Relaxed structures from a DFT study of the Σ29 (423)[11-2] symmetric tilt grain boundary in diamond-cubic Si

They can include metastable forms and reference structures, such as a clean host or a free molecule. Learned potentials proposed many of the starting structures, and made any amorphous part.

One form of the boundary (Si240), relaxed in r2SCAN:
240
Lattice="13.3356 0 0 -4.4452 11.9691 0 0 0 30.4909" pbc="T T T"
Si 10.928 3.67 0.05
Si 4.285 11.713 0.226
Si 7.614 1.804 0.422
Si -2.491 11.653 0.44
Si 0.881 1.774 0.727
Si 0.828 9.809 0.821
Si 7.555 9.82 0.785
Si -0.248 11.888 1.112
Si 6.475 11.894 1.105
Si -2.476 7.969 1.25
Si 4.229 7.988 1.257
Si 3.111 10.056 1.348
Si 7.633 6.179 1.689
Si -3.625 9.995 1.704
Si 0.805 6.058 1.857
Si -0.292 8.135 2.083
Si 6.444 8.179 2.052
Si 4.225 4.243 2.238
Si 10.932 4.279 2.358
Si 3.075 6.281 2.411
Si 9.831 6.352 2.607
Si 7.647 2.427 2.686
Si 6.507 4.469 2.809
Si 0.863 2.385 3.041
Si -0.244 4.474 3.284
Si 10.914 0.534 3.424
Si 4.214 0.562 3.355
Si 3.145 10.706 3.536
Si 3.136 2.649 3.624
Si 9.842 2.616 3.62
Si 6.505 0.805 3.924
Si -3.675 10.574 4.058
Si 6.421 8.767 4.346
Si -0.257 0.722 4.376
Si -0.291 8.765 4.365
Si -1.392 10.84 4.541
Si 5.276 10.797 4.543
Si 3.066 6.917 4.631
Si 2.011 9.011 4.618
Si 9.887 6.958 4.945
Si 6.588 5.14 5.005
Si 5.268 7.043 5.4
Si 8.534 8.85 5.379
Si -0.243 5.129 5.622
Si 3.193 3.398 5.866
Si 9.93 3.177 5.958
Si 8.766 5.217 6.016
Si -1.268 7.249 5.953
Si 6.548 1.627 6.12
Si 2.023 5.411 6.119
Si 5.485 3.638 6.359
Si 2.246 10.1 6.58
Si -0.203 1.384 6.733
Si 4.401 11.167 6.691
Si -1.347 11.646 6.695
Si -1.25 3.487 7.04
Si 8.673 1.552 7.089
Si 2.119 1.744 7.149
Si 0.916 11.912 7.095
Si 4.836 6.792 7.697
Si 8.072 8.419 7.796
Si 2.585 6.476 8.147
Si 6.113 4.918 8.197
Si 8.271 6.033 8.157
Si 1.562 8.567 8.188
Si -0.78 8.219 8.283
Si -1.911 10.261 8.473
Si 12.538 0.133 8.787
Si 4.742 10.322 8.816
Si 5.953 8.388 8.87
Si 9.183 10.013 9.122
Si 5.723 0.016 9.374
Si 9.011 1.87 9.433
Si 2.437 1.861 9.501
Si -0.974 3.704 9.587
Si 2.546 10.047 9.666
Si 10.376 0.009 9.853
Si -0.952 11.775 9.976
Si 0.203 1.716 10.206
Si 5.797 3.854 10.211
Si 6.871 1.77 10.368
Si 9.054 5.625 10.381
Si 2.431 5.655 10.357
Si 10.197 3.575 10.553
Si -0.911 7.479 10.648
Si 3.522 3.596 10.678
Si 0.152 5.389 10.927
Si 5.851 7.557 11.087
Si 6.936 5.486 11.424
Si 9.117 9.388 11.431
Si 10.235 7.31 11.567
Si 3.575 7.255 11.738
Si 2.467 9.315 11.798
Si 5.854 11.275 12.109
Si 0.154 9.053 12.175
Si -0.951 11.132 12.155
Si 6.946 9.204 12.342
Si 0.196 1.102 12.505
Si 6.883 1.117 12.609
Si -3.176 10.986 12.827
Si 10.232 2.973 12.904
Si 3.606 11.057 12.866
Si 3.525 2.96 12.956
Si 4.621 0.889 13.246
Si 0.183 4.797 13.285
Si 11.363 0.947 13.386
Si 1.313 2.765 13.728
Si 6.924 4.85 13.66
Si 8.052 2.784 13.798
Si 10.246 6.694 13.906
Si 3.553 6.642 14.003
Si 11.345 4.619 14.178
Si 4.655 4.592 14.251
Si 0.157 8.459 14.456
Si 1.279 6.401 14.645
Si 6.937 8.579 14.613
Si 8.077 6.527 14.83
Si -3.153 10.374 15.11
Si 3.571 10.419 15.096
Si 4.674 8.344 15.234
Si -2.038 8.299 15.296
Si 4.605 0.256 15.471
Si 11.382 0.316 15.685
Si 1.276 10.165 15.668
Si 1.336 2.149 16.031
Si 8.009 10.195 15.973
Si 8.062 2.16 16.066
Si 2.415 0.075 16.35
Si 9.138 0.081 16.358
Si 4.661 3.981 16.502
Si 11.367 4 16.496
Si 5.779 1.913 16.593
Si 12.516 1.975 16.949
Si 1.258 5.79 16.935
Si 8.085 5.912 17.102
Si 2.446 3.79 17.297
Si 9.182 3.834 17.328
Si 4.666 7.726 17.484
Si -2.041 7.69 17.603
Si 5.816 5.688 17.657
Si -0.94 5.617 17.852
Si 1.243 9.542 17.931
Si 2.384 7.5 18.055
Si 8.027 9.584 18.287
Si 9.135 7.495 18.53
Si 4.676 11.408 18.6
Si -2.023 11.435 18.67
Si 5.746 1.263 18.781
Si 5.755 9.32 18.869
Si -0.952 9.353 18.866
Si 2.386 11.164 19.17
Si 12.565 1.395 19.303
Si 2.469 3.203 19.591
Si 9.181 3.204 19.611
Si 9.147 11.247 19.622
Si 10.283 1.129 19.786
Si 3.615 1.172 19.788
Si 6.879 2.958 19.863
Si 5.825 5.052 19.876
Si -0.997 5.011 20.19
Si 2.303 6.829 20.251
Si 0.356 3.119 20.625
Si 3.622 4.926 20.645
Si 9.133 6.84 20.867
Si 5.698 8.571 21.111
Si 10.158 4.72 21.199
Si -1.04 8.792 21.203
Si 0.125 6.752 21.261
Si 6.867 6.558 21.364
Si 2.343 10.342 21.366
Si 3.406 8.331 21.604
Si 6.644 1.869 21.825
Si 10.238 0.323 21.94
Si 4.489 0.802 21.937
Si 9.093 10.585 21.979
Si 7.974 0.058 22.341
Si 10.14 8.482 22.286
Si 0.217 10.417 22.334
Si 6.772 10.226 22.395
Si 4.054 5.177 22.942
Si 0.818 3.55 23.041
Si 7.328 3.402 23.434
Si 6.306 5.493 23.392
Si 0.619 5.936 23.402
Si 2.777 7.051 23.443
Si 9.671 3.75 23.528
Si 10.801 1.708 23.718
Si -3.648 11.836 24.032
Si 4.149 1.647 24.061
Si 2.937 3.581 24.115
Si -0.293 1.956 24.367
Si 3.167 11.953 24.619
Si -0.121 10.099 24.678
Si 6.453 10.108 24.747
Si 9.865 8.265 24.832
Si 6.345 1.922 24.911
Si -1.486 11.96 25.098
Si 9.843 0.194 25.221
Si 3.093 8.115 25.457
Si 8.688 10.253 25.451
Si -0.164 6.344 25.626
Si 6.459 6.314 25.602
Si 2.02 10.199 25.613
Si -1.307 8.394 25.798
Si 9.802 4.49 25.893
Si 5.368 8.373 25.923
Si 8.738 6.58 26.172
Si 3.039 4.412 26.332
Si -0.227 2.581 26.676
Si 1.955 6.483 26.669
Si -1.345 4.659 26.812
Si 6.423 2.655 27.043
Si 5.316 4.714 26.983
Si 3.036 0.694 27.355
Si 9.841 0.837 27.4
Si 8.736 2.916 27.421
Si 1.944 2.765 27.587
Si 8.694 10.867 27.75
Si 2.008 10.852 27.855
Si 5.284 0.913 28.111
Si 12.067 0.984 28.072
Si -1.342 8.996 28.15
Si 5.365 9.009 28.202
Si 8.707 7.172 28.53
Si 4.27 11.08 28.491
Si -2.473 11.022 28.632
Si 1.966 7.119 28.905
Si 0.838 9.185 29.043
Si 7.577 9.204 28.974
Si -1.356 5.275 29.151
Si 5.337 5.327 29.248
Si -2.455 7.35 29.423
Si 4.235 7.377 29.496
Si 8.733 3.51 29.702
Si 1.953 3.39 29.858
Si 7.612 5.568 29.89
Si 0.813 5.442 30.075
Si 5.319 1.55 30.341
Si 12.044 1.595 30.356
Si 4.217 3.625 30.48

One form of the boundary (Si126), relaxed in r2SCAN:
126
Lattice="6.6678 0 0 2.2226 11.9691 0 0 0 32.1678" pbc="T T T"
Si 5.181 10.979 0.24
Si 2.965 7.058 0.582
Si 1.822 9.105 0.799
Si 6.337 5.238 0.967
Si 5.211 7.287 1.309
Si 2.944 3.338 1.545
Si 6.314 1.461 1.924
Si 1.848 5.413 1.854
Si 5.219 3.526 2.108
Si 5.179 11.605 2.517
Si 1.822 1.682 2.797
Si 1.808 9.714 3.081
Si 7.424 11.818 3.225
Si 5.231 7.922 3.617
Si 4.035 9.955 3.754
Si 1.851 6.027 4.163
Si 5.243 4.177 4.316
Si 7.439 8.093 4.5
Si 4.131 6.185 4.745
Si 1.813 2.333 5.079
Si 5.243 0.608 5.439
Si 7.36 4.36 5.368
Si 4.077 2.606 5.577
Si 4.06 10.654 5.975
Si 0.707 0.749 6.422
Si 6.284 10.957 6.555
Si 7.485 8.959 6.766
Si 4.512 5.975 7.029
Si 6.485 4.788 7.525
Si 4.351 3.709 7.562
Si 2.972 9.4 7.628
Si 4.205 7.647 8.547
Si 0.366 1.007 8.836
Si 6.301 8.74 8.825
Si 5.844 11.076 8.813
Si 3.568 10.942 9.329
Si 3.73 2.876 9.618
Si 4.865 0.82 9.797
Si 7.007 4.702 9.859
Si 1.453 2.651 10.155
Si 3.709 6.616 10.601
Si 4.844 4.548 10.829
Si 7.005 8.344 11.028
Si 1.459 6.31 11.205
Si 3.675 10.248 11.568
Si 4.814 8.206 11.907
Si 4.856 0.183 12.059
Si 8.115 10.042 12.264
Si 1.477 2.027 12.472
Si 4.823 11.938 12.754
Si 4.837 3.909 13.09
Si 5.949 1.843 13.322
Si 1.461 5.699 13.502
Si 2.596 3.658 13.777
Si 4.811 7.591 14.156
Si 5.936 5.534 14.382
Si 8.127 9.429 14.533
Si 2.554 7.351 14.783
Si 4.824 11.32 15.042
Si 5.937 9.259 15.361
Si 5.942 1.226 15.593
Si 2.582 11.116 15.751
Si 2.6 3.052 16.069
Si 3.709 0.99 16.324
Si 5.926 4.911 16.666
Si 7.068 2.864 16.883
Si 2.553 6.731 17.051
Si 3.68 4.683 17.392
Si 5.947 8.631 17.629
Si 7.042 6.557 17.938
Si 2.577 10.508 18.008
Si 3.671 8.443 18.192
Si 3.711 0.364 18.601
Si 7.069 10.287 18.881
Si 7.082 2.255 19.164
Si 1.467 0.151 19.308
Si 3.66 4.047 19.701
Si 4.855 2.014 19.838
Si 7.04 5.942 20.247
Si 3.648 7.793 20.4
Si 1.451 3.876 20.584
Si 4.76 5.784 20.829
Si 7.077 9.636 21.163
Si 1.53 7.609 21.452
Si 3.648 11.361 21.523
Si 4.813 9.364 21.661
Si 4.831 1.315 22.059
Si 8.183 11.22 22.506
Si 2.606 1.012 22.638
Si 1.405 3.01 22.85
Si 4.378 5.994 23.113
Si 2.405 7.181 23.609
Si 4.54 8.26 23.646
Si 5.918 2.569 23.712
Si 4.685 4.322 24.631
Si 3.046 0.893 24.897
Si 2.589 3.229 24.909
Si 8.524 10.962 24.92
Si 5.322 1.027 25.413
Si 5.161 9.093 25.702
Si 1.884 7.267 25.943
Si 4.025 11.15 25.881
Si 7.438 9.318 26.239
Si 5.181 5.353 26.685
Si 4.046 7.421 26.912
Si 1.885 3.625 27.112
Si 7.431 5.659 27.289
Si 5.215 1.721 27.652
Si 4.076 3.763 27.991
Si 4.034 11.786 28.143
Si 0.775 1.927 28.348
Si 7.413 9.942 28.556
Si 4.067 0.031 28.838
Si 4.053 8.06 29.174
Si 2.941 10.126 29.406
Si 7.429 6.27 29.586
Si 6.294 8.311 29.861
Si 4.08 4.378 30.24
Si 2.954 6.435 30.466
Si 0.763 2.54 30.617
Si 6.336 4.618 30.867
Si 4.067 0.649 31.126
Si 2.953 2.71 31.445
Si 2.949 10.743 31.677
Si 6.308 0.853 31.835
Si 6.291 8.917 32.153

One form of the boundary (Si240), relaxed in r2SCAN:
240
Lattice="13.3356 0 0 -4.4452 11.9691 0 0 0 30.3171" pbc="T T T"
Si 5.345 1.651 0.144
Si 12.074 1.674 0.201
Si 4.248 3.732 0.387
Si 10.929 3.721 0.368
Si -2.422 11.717 0.722
Si 4.238 11.783 0.759
Si 0.971 1.836 0.938
Si 7.568 1.895 0.914
Si 0.88 9.87 1.166
Si 7.551 9.922 1.192
Si -0.187 11.957 1.416
Si 10.942 0.033 1.457
Si -2.394 8.044 1.671
Si 4.216 8.076 1.698
Si 3.064 10.122 1.941
Si -3.572 10.068 1.985
Si 0.989 6.194 2.081
Si 7.49 6.227 2.187
Si -0.175 8.204 2.476
Si 6.43 8.288 2.464
Si 10.949 4.336 2.616
Si 4.264 4.347 2.698
Si 9.753 6.36 2.792
Si 3.16 6.416 2.993
Si 7.616 2.698 3.112
Si -0.116 4.473 3.221
Si 1 2.405 3.252
Si 6.429 4.664 3.565
Si 4.307 0.592 3.684
Si 11.028 0.684 3.718
Si 9.847 2.719 3.911
Si 3.23 2.662 3.999
Si 3.225 11.07 4.058
Si 6.532 1.121 4.344
Si -3.582 10.62 4.298
Si -0.137 0.765 4.612
Si -0.273 8.721 4.792
Si 6.424 8.856 4.765
Si 5.436 10.979 4.829
Si -1.314 10.838 4.865
Si 9.676 6.873 5.042
Si 3.197 6.923 5.335
Si -0.1 5.049 5.433
Si 8.628 8.918 5.602
Si -1.458 6.954 5.772
Si 6.418 5.251 5.921
Si 1.66 8.486 6.108
Si 9.904 3.295 6.189
Si 2.458 10.582 6.17
Si 3.252 3.243 6.313
Si 5.357 7.328 6.253
Si 2.068 5.206 6.405
Si 8.692 5.288 6.458
Si 6.507 1.842 6.605
Si -1.151 3.46 6.785
Si 4.531 11.381 6.924
Si -0.178 1.34 6.967
Si -1.31 11.557 7.045
Si 0.962 11.929 7.302
Si 8.711 1.699 7.406
Si 5.36 3.7 7.352
Si 2.104 1.624 7.513
Si 8.212 8.551 8.001
Si -1.884 6.698 8.054
Si 9.184 6.44 8.432
Si 1.318 8.133 8.395
Si 5.909 8.176 8.528
Si -0.628 4.826 8.577
Si 1.56 5.805 8.605
Si 4.759 10.172 8.873
Si -1.927 10.299 8.909
Si 12.476 0.213 9.088
Si -0.829 8.31 9.235
Si 9.144 10.13 9.44
Si 2.551 9.742 9.639
Si 1.346 11.755 9.559
Si 9.044 1.815 9.746
Si 2.412 1.798 9.855
Si 5.684 3.641 9.905
Si 5.867 11.835 10.063
Si -0.874 11.778 10.327
Si 6.843 1.632 10.523
Si 0.195 1.675 10.606
Si -0.914 3.742 10.559
Si 9.059 5.612 10.649
Si 2.373 5.474 10.787
Si 5.764 7.416 10.929
Si 3.567 3.482 10.966
Si 10.136 3.531 10.962
Si 6.803 5.318 11.253
Si -0.895 7.456 11.401
Si 0.213 5.39 11.748
Si 9.075 9.342 11.704
Si 3.595 7.16 11.918
Si 2.47 9.206 11.88
Si 10.162 7.249 11.982
Si 5.82 11.162 12.311
Si 6.842 9.042 12.401
Si -0.929 11.098 12.513
Si 0.235 9.064 12.639
Si 6.845 1.036 12.816
Si 0.186 1.024 12.857
Si 3.567 10.947 13.025
Si -3.191 10.916 13.108
Si 10.16 2.896 13.249
Si 3.561 2.867 13.277
Si 11.306 0.856 13.607
Si 6.824 4.735 13.616
Si 4.65 0.813 13.656
Si 7.963 2.706 14.039
Si 0.211 4.752 13.968
Si 1.338 2.685 14.076
Si 3.596 6.567 14.232
Si 10.158 6.605 14.264
Si 11.27 4.535 14.55
Si 4.671 4.506 14.551
Si 6.847 8.461 14.741
Si 7.912 6.371 14.948
Si 0.215 8.428 14.855
Si 1.402 6.413 15.105
Si 3.545 10.318 15.303
Si -3.184 10.295 15.36
Si -2.039 8.248 15.526
Si 4.642 8.237 15.545
Si 4.652 0.186 15.917
Si 11.313 0.252 15.881
Si 1.323 10.074 16.073
Si 7.919 10.133 16.097
Si 8.01 2.099 16.324
Si 1.34 2.047 16.351
Si 9.078 0.012 16.574
Si -2.051 11.936 16.615
Si 11.284 3.925 16.829
Si 4.675 3.893 16.857
Si 5.826 1.847 17.1
Si 12.462 1.901 17.143
Si 7.902 5.775 17.24
Si 1.401 5.742 17.345
Si 2.46 3.681 17.623
Si 9.066 3.765 17.635
Si -2.059 7.633 17.775
Si 4.627 7.622 17.856
Si -0.862 5.609 17.951
Si 5.73 5.553 18.151
Si 1.275 9.271 18.27
Si 9.006 7.496 18.38
Si 7.89 9.564 18.411
Si 2.461 7.305 18.724
Si 4.583 11.377 18.842
Si -2.137 11.286 18.877
Si -0.956 9.25 19.069
Si 5.665 0.899 19.216
Si 5.66 9.307 19.157
Si 12.472 1.35 19.457
Si 2.359 10.848 19.502
Si 9.028 11.204 19.771
Si 2.466 3.113 19.923
Si 3.454 0.991 19.988
Si 10.205 1.131 20.024
Si 9.164 3.248 19.951
Si -0.785 5.096 20.201
Si 5.694 5.046 20.494
Si 8.99 6.92 20.591
Si 0.262 3.051 20.761
Si 10.348 5.015 20.931
Si 2.473 6.718 21.079
Si 6.432 1.387 21.328
Si 7.231 3.483 21.266
Si -1.013 8.674 21.348
Si 3.533 4.641 21.411
Si 5.639 8.726 21.471
Si 0.198 6.681 21.616
Si 6.822 6.763 21.563
Si 2.384 10.127 21.763
Si 10.042 8.509 21.943
Si 4.359 0.588 22.082
Si 9.068 10.629 22.126
Si 10.201 0.412 22.204
Si 7.929 0.04 22.461
Si 3.53 8.269 22.511
Si 0.18 10.27 22.564
Si 6.787 10.345 22.672
Si 0.678 3.418 23.16
Si 10.775 5.271 23.212
Si 7.572 3.836 23.554
Si -0.294 5.529 23.591
Si 2.982 3.793 23.686
Si 9.519 7.143 23.736
Si 7.33 6.164 23.764
Si 4.131 1.797 24.031
Si 10.817 1.67 24.067
Si -3.585 11.757 24.246
Si 9.72 3.659 24.393
Si -0.254 1.839 24.599
Si 7.545 0.215 24.717
Si 6.34 2.227 24.798
Si -0.154 10.154 24.905
Si 6.478 10.171 25.013
Si 3.206 8.328 25.063
Si 3.023 0.134 25.222
Si 9.764 0.191 25.485
Si 9.804 8.227 25.718
Si 2.047 10.337 25.681
Si -0.169 6.357 25.808
Si 8.695 10.294 25.765
Si 6.518 6.495 25.945
Si 3.127 4.554 26.088
Si -1.245 8.438 26.121
Si 5.324 8.487 26.124
Si 2.087 6.651 26.411
Si 9.786 4.513 26.559
Si -0.185 2.627 26.863
Si 8.678 6.579 26.907
Si 6.42 2.764 27.039
Si -1.271 4.72 27.14
Si 5.296 4.809 27.076
Si 3.07 0.807 27.47
Si 2.048 2.927 27.559
Si 9.82 0.871 27.671
Si 8.655 2.905 27.798
Si 2.046 10.933 27.974
Si 8.705 10.945 28.016
Si 5.323 1.022 28.184
Si 12.081 1.053 28.267
Si -1.27 9.073 28.408
Si 5.33 9.102 28.436
Si 2.066 7.234 28.775
Si -2.416 11.113 28.765
Si 4.241 11.156 28.815
Si 8.679 7.217 29.126
Si 0.927 9.263 29.198
Si 7.553 9.284 29.234
Si -1.268 5.364 29.422
Si 5.294 5.402 29.39
Si -2.38 7.434 29.708
Si 4.219 7.463 29.71
Si 2.043 3.508 29.899
Si 8.675 3.541 30.013
Si 0.978 5.598 30.106
Si 7.488 5.556 30.263

One form of the boundary (Si238), relaxed in r2SCAN:
238
Lattice="13.3356 0 0 -4.4452 11.9691 0 0 0 30.2157" pbc="T T T"
Si 10.937 3.635 0.009
Si 7.648 1.763 0.421
Si -2.459 11.632 0.44
Si 4.262 11.629 0.369
Si 0.908 1.75 0.721
Si 7.583 9.79 0.78
Si 0.878 9.781 0.873
Si -0.197 11.873 1.056
Si 6.506 11.87 1.069
Si -2.43 7.952 1.276
Si 4.253 7.952 1.27
Si 3.105 9.979 1.625
Si 7.653 6.144 1.671
Si -3.595 9.972 1.694
Si 0.826 6.036 1.846
Si 6.47 8.147 2.041
Si -0.238 8.118 2.124
Si 4.248 4.234 2.241
Si 10.95 4.253 2.31
Si 3.084 6.276 2.422
Si 9.849 6.32 2.571
Si 7.692 2.386 2.672
Si 6.537 4.423 2.785
Si 0.893 2.366 3.02
Si -0.226 4.447 3.248
Si 4.257 0.544 3.303
Si 10.95 0.511 3.348
Si 3.171 2.617 3.59
Si 9.888 2.597 3.589
Si 6.541 0.75 3.896
Si 3.113 10.6 3.914
Si -3.647 10.566 4.029
Si -0.235 0.704 4.327
Si 6.439 8.765 4.316
Si -0.224 8.733 4.413
Si -1.348 10.803 4.464
Si 3.072 6.908 4.648
Si 5.351 10.833 4.559
Si 9.889 6.967 4.874
Si 6.635 5.107 4.964
Si 1.974 8.941 5.227
Si 5.297 7.008 5.346
Si 8.557 8.855 5.327
Si -0.197 5.117 5.568
Si 3.295 3.344 5.824
Si 10.001 3.262 5.893
Si -1.297 7.211 5.889
Si 8.798 5.251 5.957
Si 6.765 1.557 6.054
Si 2.081 5.333 6.062
Si 5.584 3.568 6.331
Si -1.311 11.59 6.613
Si -0.149 1.36 6.656
Si 5.67 11.571 6.729
Si 8.904 1.584 7.031
Si -1.184 3.487 6.976
Si 5.258 0.287 7.146
Si 2.202 1.727 7.09
Si 4.834 6.789 7.629
Si 1.528 8.607 7.62
Si 8.053 8.439 7.707
Si 2.562 6.512 8.025
Si 6.126 4.93 8.131
Si 8.267 6.06 8.08
Si -0.781 8.214 8.125
Si -1.915 10.257 8.415
Si 4.718 10.412 8.486
Si 12.425 0.126 8.606
Si 5.91 8.46 8.741
Si 9.143 10.057 9.002
Si 2.489 10.114 9.14
Si 5.675 0.124 9.342
Si 2.402 1.875 9.437
Si 9.048 1.888 9.381
Si -0.973 3.714 9.502
Si 5.877 11.933 9.792
Si -0.99 11.799 9.934
Si 0.151 1.694 10.077
Si 5.786 3.885 10.136
Si 2.41 5.694 10.238
Si 6.901 1.833 10.306
Si 9.049 5.648 10.284
Si 10.2 3.606 10.48
Si -0.903 7.505 10.503
Si 3.505 3.625 10.566
Si 0.139 5.41 10.819
Si 5.831 7.607 10.948
Si 6.922 5.539 11.313
Si 9.093 9.422 11.299
Si 10.23 7.351 11.42
Si 2.434 9.378 11.37
Si 3.552 7.315 11.567
Si 0.167 9.095 11.992
Si 5.813 11.28 12.026
Si -0.951 11.167 12.117
Si 6.927 9.227 12.228
Si 0.166 1.125 12.374
Si 6.875 1.145 12.526
Si 3.543 11.042 12.648
Si -3.205 11.013 12.695
Si 3.501 2.996 12.845
Si 10.207 2.997 12.817
Si 4.628 0.95 13.216
Si 0.155 4.825 13.17
Si 11.337 0.968 13.265
Si 6.9 4.885 13.536
Si 1.283 2.791 13.595
Si 8.02 2.819 13.712
Si 3.524 6.694 13.846
Si 10.232 6.723 13.755
Si 4.632 4.633 14.118
Si 11.315 4.647 14.07
Si 0.158 8.504 14.282
Si 1.26 6.44 14.501
Si 6.917 8.596 14.484
Si 8.066 6.554 14.692
Si 3.517 10.412 14.899
Si -3.183 10.396 14.956
Si -2.047 8.334 15.117
Si 4.653 8.359 15.099
Si 4.629 0.34 15.476
Si 11.35 0.337 15.548
Si 1.242 10.207 15.529
Si 7.982 10.219 15.829
Si 1.307 2.179 15.888
Si 8.013 2.188 15.981
Si 2.384 0.099 16.176
Si 9.087 0.096 16.164
Si 4.638 4.017 16.378
Si 11.32 4.017 16.384
Si 5.786 1.991 16.733
Si 12.485 1.997 16.802
Si 1.238 5.825 16.779
Si 8.064 5.933 16.954
Si 2.42 3.822 17.149
Si 9.128 3.851 17.231
Si 4.642 7.735 17.349
Si -2.06 7.716 17.418
Si 5.807 5.693 17.53
Si -0.958 5.649 17.679
Si 1.198 9.583 17.78
Si 2.354 7.546 17.892
Si 7.998 9.603 18.128
Si 9.117 7.522 18.356
Si 4.634 11.426 18.411
Si -2.059 11.458 18.456
Si -0.998 9.372 18.697
Si 5.72 9.352 18.698
Si 5.777 1.369 19.022
Si 2.349 11.219 19.004
Si 12.537 1.403 19.137
Si 2.452 3.204 19.424
Si 9.125 11.265 19.435
Si 9.114 3.236 19.521
Si 10.238 1.166 19.572
Si 3.539 1.136 19.667
Si 5.818 5.061 19.755
Si -0.999 5.003 19.981
Si 2.255 6.862 20.072
Si 6.917 3.028 20.335
Si 0.334 3.114 20.435
Si 3.593 4.961 20.454
Si 9.088 6.852 20.676
Si 5.595 8.625 20.931
Si 10.187 4.758 20.997
Si -1.11 8.707 21.001
Si 0.093 6.718 21.065
Si 6.81 6.636 21.17
Si 2.126 10.412 21.161
Si 3.306 8.401 21.439
Si 10.202 0.38 21.721
Si 3.221 0.398 21.837
Si 9.039 10.609 21.764
Si 10.074 8.482 22.084
Si -0.014 10.385 22.139
Si 6.688 10.242 22.198
Si 3.632 11.682 22.254
Si 7.362 3.362 22.728
Si 4.057 5.18 22.737
Si 0.838 3.53 22.815
Si 6.328 5.457 23.132
Si 9.672 3.755 23.233
Si 0.624 5.909 23.188
Si 2.764 7.039 23.239
Si 10.805 1.712 23.523
Si 4.172 1.558 23.593
Si -3.535 11.843 23.714
Si 2.98 3.509 23.849
Si -0.253 1.912 24.11
Si 6.401 1.855 24.248
Si 3.216 11.845 24.45
Si -0.157 10.081 24.489
Si 6.489 10.094 24.545
Si 9.863 8.256 24.61
Si 3.014 0.036 24.9
Si 9.88 0.17 25.042
Si 3.104 8.084 25.243
Si 8.739 10.275 25.185
Si 6.481 6.275 25.346
Si -0.158 6.321 25.392
Si 1.99 10.136 25.414
Si 9.794 4.464 25.611
Si -1.31 8.363 25.588
Si 5.385 8.344 25.674
Si 8.752 6.559 25.927
Si 3.059 4.362 26.055
Si -0.203 2.547 26.407
Si 1.968 6.43 26.42
Si 6.457 2.592 26.477
Si -1.34 4.618 26.528
Si 5.338 4.654 26.675
Si 3.078 0.689 27.134
Si 8.724 2.874 27.1
Si 9.841 0.802 27.225
Si 1.963 2.742 27.335
Si 8.724 10.844 27.482
Si 2.015 10.824 27.634
Si 5.347 0.927 27.756
Si 12.095 0.956 27.803
Si -1.317 8.972 27.925
Si 5.389 8.973 27.953
Si 8.736 7.144 28.278
Si 4.262 11.019 28.324
Si -2.446 11.001 28.372
Si 1.99 7.084 28.644
Si 7.608 9.178 28.703
Si 0.87 9.15 28.82
Si -1.341 5.246 28.863
Si 5.366 5.275 28.954
Si -2.425 7.323 29.178
Si 4.258 7.336 29.226
Si 8.732 3.466 29.39
Si 1.973 3.373 29.592
Si 7.63 5.529 29.609
Si 0.824 5.415 29.8
Si 5.374 1.557 30.007
Si 12.073 1.573 30.063
Si 4.237 3.61 30.207
